Relaxed structures from a DFT study of a neutral S atom on Si's site in H-covered Si(001)-2×1

They can include metastable forms and reference structures, such as a clean host or a free molecule. Learned potentials proposed many of the starting structures, and made any amorphous part.

A slab (H48SSi223), relaxed in r2SCAN+rVV10 with the first 64 atoms held:
272
Lattice="15.3748 0 0 0 15.3748 0 0 0 32.5" pbc="T T F"
H 1.133 1.922 6
H 2.711 1.922 6
H 4.977 1.922 6
H 6.554 1.922 6
H 8.82 1.922 6
H 10.398 1.922 6
H 12.664 1.922 6
H 14.242 1.922 6
H 1.133 5.766 6
H 2.711 5.766 6
H 4.977 5.766 6
H 6.554 5.766 6
H 8.82 5.766 6
H 10.398 5.766 6
H 12.664 5.766 6
H 14.242 5.766 6
H 1.133 9.609 6
H 2.711 9.609 6
H 4.977 9.609 6
H 6.554 9.609 6
H 8.82 9.609 6
H 10.398 9.609 6
H 12.664 9.609 6
H 14.242 9.609 6
H 1.133 13.453 6
H 2.711 13.453 6
H 4.977 13.453 6
H 6.554 13.453 6
H 8.82 13.453 6
H 10.398 13.453 6
H 12.664 13.453 6
H 14.242 13.453 6
Si 0 1.922 6.968
Si 3.844 1.922 6.968
Si 7.687 1.922 6.968
Si 11.531 1.922 6.968
Si 0 5.766 6.968
Si 3.844 5.766 6.968
Si 7.687 5.766 6.968
Si 11.531 5.766 6.968
Si 0 9.609 6.968
Si 3.844 9.609 6.968
Si 7.687 9.609 6.968
Si 11.531 9.609 6.968
Si 0 13.453 6.968
Si 3.844 13.453 6.968
Si 7.687 13.453 6.968
Si 11.531 13.453 6.968
Si 0 0 8.327
Si 3.844 0 8.327
Si 7.687 0 8.327
Si 11.531 0 8.327
Si 0 3.844 8.327
Si 3.844 3.844 8.327
Si 7.687 3.844 8.327
Si 11.531 3.844 8.327
Si 0 7.687 8.327
Si 3.844 7.687 8.327
Si 7.687 7.687 8.327
Si 11.531 7.687 8.327
Si 0 11.531 8.327
Si 3.844 11.531 8.327
Si 7.687 11.531 8.327
Si 11.531 11.531 8.327
Si 1.922 -0.001 9.683
Si 5.766 -0.001 9.687
Si 9.609 0 9.68
Si 13.452 -0.001 9.687
Si 1.922 3.843 9.682
Si 5.766 3.843 9.687
Si 9.609 3.843 9.681
Si 13.453 3.843 9.688
Si 1.922 7.688 9.682
Si 5.766 7.687 9.687
Si 9.609 7.688 9.681
Si 13.452 7.688 9.688
Si 1.922 11.532 9.683
Si 5.766 11.531 9.687
Si 9.609 11.531 9.68
Si 13.452 11.532 9.687
Si 1.922 1.921 11.038
Si 5.769 1.921 11.048
Si 9.61 1.921 11.036
Si 13.452 1.92 11.048
Si 1.921 5.766 11.037
Si 5.768 5.765 11.048
Si 9.61 5.766 11.035
Si 13.451 5.766 11.047
Si 1.922 9.611 11.038
Si 5.769 9.609 11.048
Si 9.61 9.61 11.036
Si 13.452 9.611 11.048
Si 1.921 13.453 11.042
Si 5.768 13.453 11.049
Si 9.608 13.453 11.035
Si 13.446 13.453 11.048
Si 0.005 1.919 12.401
Si 3.841 1.92 12.4
Si 7.697 1.921 12.402
Si 11.523 1.921 12.402
Si 0.004 5.766 12.4
Si 3.839 5.766 12.399
Si 7.697 5.765 12.401
Si 11.523 5.766 12.402
Si 0.005 9.613 12.401
Si 3.841 9.611 12.399
Si 7.697 9.61 12.402
Si 11.523 9.611 12.402
Si 3.842 13.453 12.403
Si 7.697 13.453 12.403
Si 11.518 13.453 12.405
Si 15.373 13.453 12.399
Si 3.842 0 13.762
Si 7.704 0 13.763
Si 11.514 0.001 13.764
Si 0.004 3.842 13.757
Si 3.836 3.843 13.757
Si 7.703 3.843 13.76
Si 11.519 3.843 13.76
Si 0.003 7.689 13.757
Si 3.836 7.688 13.757
Si 7.703 7.687 13.76
Si 11.519 7.689 13.76
Si 0.003 11.535 13.761
Si 3.842 11.53 13.762
Si 7.705 11.531 13.763
Si 11.515 11.531 13.764
Si 0.003 15.371 13.761
Si 5.777 0 15.103
Si 13.444 0.001 15.102
Si 1.919 3.839 15.128
Si 5.77 3.842 15.093
Si 9.612 3.843 15.146
Si 13.448 3.844 15.099
Si 1.919 7.693 15.127
Si 5.77 7.689 15.093
Si 9.611 7.688 15.146
Si 13.448 7.688 15.099
Si 1.924 11.541 15.129
Si 5.777 11.531 15.103
Si 13.444 11.53 15.102
Si 1.923 15.365 15.13
Si 9.608 0.004 15.156
Si 9.608 11.527 15.156
Si 5.772 5.766 16.439
Si 13.441 5.766 16.449
Si 1.909 1.911 16.487
Si 5.778 1.926 16.45
Si 9.607 1.931 16.528
Si 13.431 1.924 16.452
Si 1.909 5.766 16.484
Si 9.619 5.765 16.512
Si 1.91 9.62 16.487
Si 5.778 9.606 16.45
Si 9.607 9.6 16.528
Si 13.432 9.607 16.452
Si 1.947 13.453 16.511
Si 5.787 13.453 16.456
Si 9.621 13.453 16.521
Si 13.456 13.453 16.45
Si 3.868 1.897 17.803
Si 15.332 1.911 17.818
Si 3.866 5.766 17.799
Si 7.662 5.765 17.833
Si 15.338 5.765 17.824
Si 3.868 9.635 17.803
Si 15.333 9.62 17.818
Si 15.361 13.452 17.821
Si 7.653 1.937 17.867
Si 11.554 1.939 17.869
Si 11.562 5.766 17.858
Si 7.653 9.594 17.867
Si 11.554 9.592 17.869
Si 3.906 13.453 17.852
Si 7.672 13.453 17.855
Si 11.575 13.453 17.851
Si 3.839 3.828 19.129
Si 3.84 7.704 19.129
Si 3.926 0.009 19.208
Si 7.671 0.007 19.213
Si 11.595 0.004 19.21
Si 15.296 3.832 19.166
Si 7.661 3.877 19.229
Si 11.547 3.863 19.243
Si 7.662 7.653 19.229
Si 11.548 7.668 19.243
Si 15.296 7.699 19.166
Si 3.925 11.523 19.207
Si 7.67 11.524 19.213
Si 11.594 11.528 19.209
Si 15.349 11.537 19.181
Si 15.349 15.367 19.18
Si 1.89 3.817 20.408
Si 1.891 7.714 20.407
Si 1.944 11.536 20.443
Si 1.945 15.37 20.442
Si 9.635 0.015 20.484
Si 9.634 11.516 20.483
Si 5.695 3.804 20.552
Si 9.596 3.902 20.559
Si 9.597 7.63 20.559
Si 5.696 7.728 20.551
Si 13.489 11.537 20.641
Si 13.489 15.369 20.641
Si 5.809 0.035 20.672
Si 13.454 3.847 20.656
Si 13.454 7.684 20.656
Si 5.807 11.496 20.672
Si 1.845 5.765 21.668
Si 1.953 1.916 21.76
Si 9.648 1.938 21.814
S 5.548 5.766 21.791
Si 1.954 9.614 21.76
Si 9.648 9.594 21.814
Si 1.951 13.453 21.772
Si 9.637 13.453 21.785
Si 13.5 1.911 22.032
Si 9.532 5.766 21.999
Si 13.5 9.62 22.032
Si 13.483 13.453 22.045
Si 5.844 1.979 22.098
Si 13.455 5.765 22.057
Si 5.843 9.552 22.098
Si 5.808 13.453 22.057
Si 3.65 5.766 23.094
Si 3.776 1.91 23.25
Si 0.126 5.765 23.246
Si 0.157 1.924 23.272
Si 11.495 1.912 23.28
Si 11.467 5.766 23.337
Si 0.157 9.607 23.271
Si 3.777 9.62 23.251
Si 11.494 9.619 23.28
Si 0.144 13.453 23.275
Si 3.766 13.453 23.269
Si 7.839 13.453 23.296
Si 11.452 13.453 23.279
Si 7.888 1.988 23.367
Si 7.887 9.543 23.366
Si 7.853 5.765 23.664
Si 3.208 3.863 24.407
Si 3.207 7.668 24.408
Si 0.757 0.002 24.493
Si 3.162 0.001 24.49
Si 8.449 0.005 24.51
Si 0.794 3.862 24.459
Si 0.793 7.67 24.458
Si 0.758 11.529 24.493
Si 3.163 11.53 24.49
Si 8.449 11.527 24.51
Si 10.857 11.533 24.499
Si 10.857 15.373 24.499
Si 11.004 3.803 24.568
Si 11.003 7.729 24.569
Si 8.619 3.827 24.698
Si 8.619 7.704 24.698
H 3.797 3.983 25.772
H 3.796 7.546 25.773
H 0.226 0.007 25.888
H 3.71 0.012 25.879
H 11.671 3.765 25.904
H 0.312 3.88 25.871
H 0.309 7.651 25.871
H 11.671 7.767 25.905
H 0.226 11.524 25.888
H 3.71 11.52 25.879
H 7.931 11.55 25.91
H 11.4 11.541 25.891
H 7.931 15.356 25.91
H 11.4 15.364 25.891
H 8.144 3.642 26.102
H 8.142 7.889 26.102

A slab (H48SSi223), relaxed in r2SCAN+rVV10 with the first 64 atoms held:
272
Lattice="15.3748 0 0 0 15.3748 0 0 0 32.5" pbc="T T F"
H 1.133 1.922 6
H 2.711 1.922 6
H 4.977 1.922 6
H 6.554 1.922 6
H 8.82 1.922 6
H 10.398 1.922 6
H 12.664 1.922 6
H 14.242 1.922 6
H 1.133 5.766 6
H 2.711 5.766 6
H 4.977 5.766 6
H 6.554 5.766 6
H 8.82 5.766 6
H 10.398 5.766 6
H 12.664 5.766 6
H 14.242 5.766 6
H 1.133 9.609 6
H 2.711 9.609 6
H 4.977 9.609 6
H 6.554 9.609 6
H 8.82 9.609 6
H 10.398 9.609 6
H 12.664 9.609 6
H 14.242 9.609 6
H 1.133 13.453 6
H 2.711 13.453 6
H 4.977 13.453 6
H 6.554 13.453 6
H 8.82 13.453 6
H 10.398 13.453 6
H 12.664 13.453 6
H 14.242 13.453 6
Si 0 1.922 6.968
Si 3.844 1.922 6.968
Si 7.687 1.922 6.968
Si 11.531 1.922 6.968
Si 0 5.766 6.968
Si 3.844 5.766 6.968
Si 7.687 5.766 6.968
Si 11.531 5.766 6.968
Si 0 9.609 6.968
Si 3.844 9.609 6.968
Si 7.687 9.609 6.968
Si 11.531 9.609 6.968
Si 0 13.453 6.968
Si 3.844 13.453 6.968
Si 7.687 13.453 6.968
Si 11.531 13.453 6.968
Si 0 0 8.327
Si 3.844 0 8.327
Si 7.687 0 8.327
Si 11.531 0 8.327
Si 0 3.844 8.327
Si 3.844 3.844 8.327
Si 7.687 3.844 8.327
Si 11.531 3.844 8.327
Si 0 7.687 8.327
Si 3.844 7.687 8.327
Si 7.687 7.687 8.327
Si 11.531 7.687 8.327
Si 0 11.531 8.327
Si 3.844 11.531 8.327
Si 7.687 11.531 8.327
Si 11.531 11.531 8.327
Si 1.922 0.001 9.681
Si 5.766 0 9.687
Si 9.609 0 9.681
Si 13.453 0 9.687
Si 1.922 3.844 9.681
Si 5.766 3.844 9.687
Si 9.609 3.844 9.681
Si 13.453 3.844 9.687
Si 1.922 7.687 9.681
Si 5.766 7.687 9.687
Si 9.609 7.687 9.681
Si 13.453 7.687 9.687
Si 1.922 11.53 9.681
Si 5.766 11.531 9.687
Si 9.609 11.531 9.681
Si 13.453 11.531 9.687
Si 1.922 1.923 11.038
Si 5.766 1.922 11.048
Si 9.609 1.923 11.037
Si 13.452 1.922 11.048
Si 1.922 5.766 11.037
Si 5.766 5.766 11.048
Si 9.609 5.766 11.037
Si 13.453 5.765 11.048
Si 1.922 9.608 11.038
Si 5.766 9.609 11.049
Si 9.609 9.608 11.037
Si 13.452 9.609 11.048
Si 1.922 13.453 11.034
Si 5.766 13.453 11.048
Si 9.609 13.453 11.037
Si 13.452 13.453 11.048
Si 0.006 1.923 12.401
Si 3.838 1.923 12.402
Si 7.695 1.923 12.402
Si 11.524 1.923 12.402
Si 0.006 5.765 12.402
Si 3.837 5.766 12.402
Si 7.694 5.765 12.401
Si 11.525 5.766 12.401
Si 0.006 9.608 12.402
Si 3.838 9.608 12.402
Si 7.695 9.608 12.402
Si 11.524 9.608 12.402
Si 0.007 13.453 12.398
Si 3.837 13.454 12.398
Si 7.695 13.453 12.402
Si 11.524 13.453 12.402
Si 0.009 -0.001 13.757
Si 3.835 0 13.757
Si 7.699 0 13.76
Si 11.52 0.001 13.76
Si 0.008 3.844 13.762
Si 3.835 3.845 13.762
Si 7.699 3.845 13.762
Si 11.52 3.845 13.762
Si 0.008 7.686 13.762
Si 3.835 7.687 13.762
Si 7.698 7.686 13.762
Si 11.52 7.686 13.762
Si 0.009 11.531 13.757
Si 3.835 11.532 13.757
Si 7.699 11.53 13.76
Si 11.52 11.531 13.76
Si 1.922 -0.002 15.135
Si 5.766 0.001 15.095
Si 9.609 0.001 15.143
Si 13.453 0.001 15.095
Si 1.922 3.844 15.139
Si 5.768 3.845 15.1
Si 9.609 3.845 15.143
Si 13.45 3.844 15.1
Si 1.922 7.687 15.139
Si 5.768 7.687 15.1
Si 9.609 7.686 15.143
Si 13.451 7.687 15.1
Si 1.922 11.532 15.135
Si 5.766 11.531 15.094
Si 9.609 11.529 15.143
Si 13.453 11.53 15.095
Si 5.769 1.922 16.448
Si 13.45 1.921 16.448
Si 5.768 9.61 16.447
Si 13.45 9.61 16.447
Si 5.765 13.453 16.442
Si 13.453 13.453 16.442
Si 1.922 1.919 16.502
Si 9.61 1.924 16.512
Si 1.922 5.765 16.506
Si 5.77 5.766 16.453
Si 9.609 5.765 16.515
Si 13.448 5.765 16.453
Si 1.922 9.612 16.502
Si 9.609 9.606 16.513
Si 1.922 13.453 16.503
Si 9.609 13.453 16.511
Si 3.875 1.917 17.829
Si 7.662 1.925 17.844
Si 11.557 1.924 17.843
Si 15.344 1.916 17.828
Si 3.877 5.765 17.834
Si 7.657 5.766 17.849
Si 11.561 5.765 17.849
Si 15.341 5.765 17.834
Si 3.875 9.614 17.828
Si 7.66 9.606 17.843
Si 11.557 9.606 17.843
Si 15.343 9.613 17.828
Si 3.877 13.453 17.83
Si 7.65 13.453 17.834
Si 11.568 13.452 17.834
Si 15.342 13.453 17.83
Si 3.886 3.839 19.185
Si 7.641 3.845 19.207
Si 11.579 3.845 19.205
Si 15.332 3.838 19.184
Si 3.886 7.692 19.185
Si 7.639 7.687 19.205
Si 11.577 7.687 19.206
Si 15.332 7.692 19.185
Si 3.891 11.533 19.19
Si 7.639 11.533 19.196
Si 11.579 11.532 19.196
Si 15.328 11.533 19.19
Si 3.89 15.372 19.19
Si 7.639 15.373 19.196
Si 11.58 15.372 19.196
Si 15.327 15.372 19.19
Si 9.611 3.692 20.431
Si 1.922 3.839 20.448
Si 1.922 7.691 20.448
Si 9.608 7.843 20.426
Si 1.923 11.533 20.448
Si 9.609 11.558 20.448
Si 9.61 15.348 20.448
Si 1.921 15.372 20.448
Si 5.757 3.831 20.635
Si 13.46 3.832 20.634
Si 5.759 7.697 20.635
Si 13.46 7.699 20.635
Si 5.762 11.538 20.645
Si 13.456 11.537 20.645
Si 5.762 15.367 20.645
Si 13.456 15.367 20.645
S 9.609 5.759 21.714
Si 1.922 1.918 21.768
Si 9.61 1.857 21.788
Si 1.921 5.765 21.763
Si 1.922 9.612 21.768
Si 9.609 9.674 21.786
Si 1.922 13.452 21.773
Si 9.609 13.453 21.778
Si 5.761 1.914 22.038
Si 13.457 1.914 22.037
Si 5.768 5.764 21.996
Si 13.45 5.764 21.995
Si 5.761 9.616 22.037
Si 13.458 9.616 22.037
Si 5.766 13.452 22.049
Si 13.453 13.452 22.049
Si 7.797 5.762 23.223
Si 11.42 5.761 23.221
Si 0.114 1.918 23.27
Si 3.729 1.918 23.271
Si 7.796 1.891 23.263
Si 11.423 1.891 23.264
Si 0.101 5.765 23.268
Si 3.742 5.765 23.268
Si 0.114 9.612 23.271
Si 3.73 9.612 23.27
Si 7.796 9.637 23.262
Si 11.422 9.637 23.262
Si 0.113 13.452 23.275
Si 3.73 13.452 23.275
Si 7.8 13.452 23.277
Si 11.418 13.451 23.277
Si 8.421 3.833 24.404
Si 10.8 3.833 24.405
Si 8.419 7.694 24.401
Si 10.797 7.693 24.399
Si 0.719 -0.001 24.495
Si 3.124 -0.001 24.495
Si 0.717 3.844 24.484
Si 3.125 3.844 24.485
Si 0.718 7.686 24.485
Si 3.127 7.686 24.484
Si 0.72 11.531 24.495
Si 3.125 11.531 24.495
Si 8.407 11.539 24.501
Si 10.811 11.539 24.5
Si 8.408 15.364 24.501
Si 10.812 15.364 24.501
H 7.854 3.937 25.783
H 11.367 3.937 25.783
H 7.854 7.589 25.781
H 11.364 7.586 25.777
H 0.179 0.003 25.887
H 3.663 0.003 25.888
H 0.185 3.848 25.88
H 3.657 3.848 25.88
H 0.186 7.683 25.88
H 3.658 7.682 25.88
H 0.181 11.527 25.888
H 3.664 11.527 25.887
H 7.865 11.533 25.892
H 11.353 11.53 25.891
H 7.866 15.373 25.892
H 11.354 15.371 25.893

A slab (H48SSi223), relaxed in r2SCAN+rVV10 with the first 64 atoms held:
272
Lattice="15.3748 0 0 0 15.3748 0 0 0 32.5" pbc="T T F"
H 1.133 1.922 6
H 2.711 1.922 6
H 4.977 1.922 6
H 6.554 1.922 6
H 8.82 1.922 6
H 10.398 1.922 6
H 12.664 1.922 6
H 14.242 1.922 6
H 1.133 5.766 6
H 2.711 5.766 6
H 4.977 5.766 6
H 6.554 5.766 6
H 8.82 5.766 6
H 10.398 5.766 6
H 12.664 5.766 6
H 14.242 5.766 6
H 1.133 9.609 6
H 2.711 9.609 6
H 4.977 9.609 6
H 6.554 9.609 6
H 8.82 9.609 6
H 10.398 9.609 6
H 12.664 9.609 6
H 14.242 9.609 6
H 1.133 13.453 6
H 2.711 13.453 6
H 4.977 13.453 6
H 6.554 13.453 6
H 8.82 13.453 6
H 10.398 13.453 6
H 12.664 13.453 6
H 14.242 13.453 6
Si 0 1.922 6.968
Si 3.844 1.922 6.968
Si 7.687 1.922 6.968
Si 11.531 1.922 6.968
Si 0 5.766 6.968
Si 3.844 5.766 6.968
Si 7.687 5.766 6.968
Si 11.531 5.766 6.968
Si 0 9.609 6.968
Si 3.844 9.609 6.968
Si 7.687 9.609 6.968
Si 11.531 9.609 6.968
Si 0 13.453 6.968
Si 3.844 13.453 6.968
Si 7.687 13.453 6.968
Si 11.531 13.453 6.968
Si 0 0 8.327
Si 3.844 0 8.327
Si 7.687 0 8.327
Si 11.531 0 8.327
Si 0 3.844 8.327
Si 3.844 3.844 8.327
Si 7.687 3.844 8.327
Si 11.531 3.844 8.327
Si 0 7.687 8.327
Si 3.844 7.687 8.327
Si 7.687 7.687 8.327
Si 11.531 7.687 8.327
Si 0 11.531 8.327
Si 3.844 11.531 8.327
Si 7.687 11.531 8.327
Si 11.531 11.531 8.327
Si 5.766 0 9.687
Si 9.608 -0.001 9.681
Si 13.453 -0.001 9.688
Si 1.922 3.843 9.681
Si 5.765 3.843 9.687
Si 9.609 3.843 9.681
Si 13.453 3.843 9.688
Si 1.922 7.688 9.681
Si 5.766 7.688 9.687
Si 9.609 7.688 9.681
Si 13.453 7.688 9.688
Si 1.923 11.533 9.682
Si 5.766 11.531 9.687
Si 9.608 11.532 9.681
Si 13.453 11.532 9.688
Si 1.923 15.373 9.682
Si 1.923 1.92 11.036
Si 5.765 1.921 11.048
Si 9.608 1.921 11.036
Si 13.453 1.921 11.048
Si 1.923 5.766 11.036
Si 5.765 5.766 11.047
Si 9.608 5.766 11.035
Si 13.454 5.766 11.048
Si 1.923 9.611 11.036
Si 5.765 9.61 11.048
Si 9.608 9.61 11.036
Si 13.453 9.61 11.048
Si 1.926 13.453 11.041
Si 5.765 13.453 11.049
Si 9.606 13.453 11.037
Si 13.453 13.453 11.05
Si 0.008 1.919 12.4
Si 3.838 1.921 12.402
Si 7.693 1.921 12.401
Si 11.522 1.92 12.399
Si 0.009 5.765 12.4
Si 3.838 5.766 12.403
Si 7.693 5.765 12.4
Si 11.523 5.766 12.398
Si 0.009 9.612 12.4
Si 3.838 9.611 12.402
Si 7.693 9.61 12.401
Si 11.522 9.611 12.399
Si 0.009 13.453 12.403
Si 3.842 13.453 12.409
Si 7.691 13.453 12.404
Si 11.521 13.453 12.4
Si 0.013 0 13.762
Si 3.838 0.003 13.767
Si 7.694 0.001 13.763
Si 11.516 -0.001 13.76
Si 0.016 3.841 13.756
Si 3.834 3.842 13.76
Si 7.694 3.843 13.759
Si 11.519 3.843 13.755
Si 0.016 7.689 13.756
Si 3.834 7.689 13.76
Si 7.694 7.688 13.759
Si 11.519 7.689 13.755
Si 0.013 11.531 13.762
Si 3.839 11.529 13.767
Si 7.694 11.53 13.763
Si 11.516 11.533 13.76
Si 1.926 0.001 15.145
Si 5.769 0.007 15.112
Si 9.604 -0.001 15.143
Si 1.924 3.843 15.143
Si 5.765 3.843 15.1
Si 9.606 3.842 15.136
Si 13.455 3.839 15.085
Si 1.924 7.688 15.142
Si 5.765 7.688 15.1
Si 9.607 7.689 15.136
Si 13.455 7.692 15.085
Si 1.926 11.53 15.144
Si 5.769 11.525 15.112
Si 9.604 11.533 15.143
Si 13.45 11.535 15.092
Si 13.45 15.37 15.092
Si 13.453 1.919 16.436
Si 5.754 5.766 16.446
Si 13.466 5.766 16.423
Si 13.453 9.612 16.436
Si 13.448 13.453 16.448
Si 1.931 1.923 16.513
Si 5.768 1.933 16.467
Si 9.602 1.923 16.509
Si 1.929 5.766 16.509
Si 9.603 5.766 16.5
Si 1.931 9.609 16.513
Si 5.768 9.598 16.467
Si 9.602 9.608 16.509
Si 1.922 13.453 16.512
Si 5.763 13.453 16.454
Si 9.601 13.453 16.514
Si 11.56 1.91 17.823
Si 15.341 1.913 17.824
Si 7.647 5.766 17.828
Si 11.574 5.765 17.801
Si 15.344 5.766 17.825
Si 11.56 9.62 17.823
Si 15.341 9.618 17.824
Si 3.874 13.453 17.843
Si 7.649 13.453 17.847
Si 11.556 13.453 17.839
Si 15.339 13.452 17.835
Si 3.879 1.935 17.858
Si 7.663 1.932 17.861
Si 3.876 5.765 17.851
Si 3.879 9.597 17.858
Si 7.663 9.599 17.861
Si 3.888 0.002 19.201
Si 7.627 0.003 19.208
Si 11.571 0.001 19.198
Si 15.322 -0.001 19.193
Si 11.613 3.849 19.16
Si 15.338 3.835 19.171
Si 3.905 3.856 19.226
Si 7.617 3.873 19.221
Si 3.905 7.675 19.226
Si 7.616 7.658 19.221
Si 11.614 7.682 19.16
Si 15.338 7.696 19.171
Si 3.888 11.529 19.201
Si 7.627 11.528 19.208
Si 11.572 11.53 19.198
Si 15.323 11.532 19.194
Si 9.642 3.846 20.394
Si 9.642 7.685 20.394
Si 1.915 0.002 20.456
Si 9.6 0.022 20.456
Si 1.912 3.846 20.453
Si 1.912 7.685 20.453
Si 1.916 11.529 20.456
Si 9.6 11.509 20.456
Si 13.469 3.828 20.625
Si 13.47 7.703 20.625
Si 13.447 11.533 20.648
Si 13.447 15.373 20.647
Si 5.753 0.007 20.666
Si 5.768 3.888 20.711
Si 5.768 7.644 20.712
Si 5.753 11.524 20.666
S 9.62 5.766 21.636
Si 1.911 1.925 21.776
Si 9.59 1.96 21.794
Si 1.845 5.766 21.77
Si 1.912 9.606 21.776
Si 9.59 9.572 21.794
Si 1.914 13.453 21.774
Si 9.6 13.453 21.779
Si 13.442 1.92 22.039
Si 13.424 5.766 21.982
Si 13.442 9.611 22.04
Si 13.442 13.453 22.047
Si 5.752 1.933 22.058
Si 5.752 9.599 22.058
Si 5.756 13.453 22.054
Si 5.803 5.766 22.181
Si 11.332 5.766 23.111
Si 3.679 5.765 23.231
Si 0.097 1.921 23.269
Si 3.712 1.937 23.287
Si 11.41 1.942 23.276
Si 7.779 1.972 23.29
Si 0.044 5.766 23.283
Si 0.097 9.61 23.269
Si 3.712 9.594 23.288
Si 7.779 9.559 23.29
Si 11.41 9.59 23.276
Si 0.103 13.453 23.273
Si 3.718 13.453 23.282
Si 7.791 13.453 23.281
Si 11.409 13.453 23.28
Si 6.913 5.765 24.298
Si 10.711 3.89 24.39
Si 10.71 7.642 24.39
Si 0.703 0.001 24.492
Si 3.11 0.005 24.496
Si 8.391 0.023 24.476
Si 10.795 0.013 24.488
Si 0.684 3.843 24.491
Si 3.092 3.869 24.491
Si 0.684 7.688 24.491
Si 3.092 7.662 24.491
Si 0.704 11.53 24.492
Si 3.11 11.526 24.496
Si 8.39 11.508 24.476
Si 10.795 11.519 24.488
Si 8.312 3.871 24.595
Si 8.312 7.66 24.594
H 11.385 4.111 25.706
H 11.384 7.421 25.707
H 0.16 0.001 25.883
H 3.64 0.001 25.891
H 7.861 0.028 25.871
H 11.333 0.02 25.88
H 0.135 3.831 25.879
H 3.612 3.877 25.888
H 0.135 7.7 25.88
H 3.614 7.654 25.888
H 0.16 11.53 25.883
H 3.64 11.531 25.891
H 7.86 11.503 25.871
H 11.333 11.512 25.881
H 8.144 3.443 26.02
H 8.143 8.089 26.019
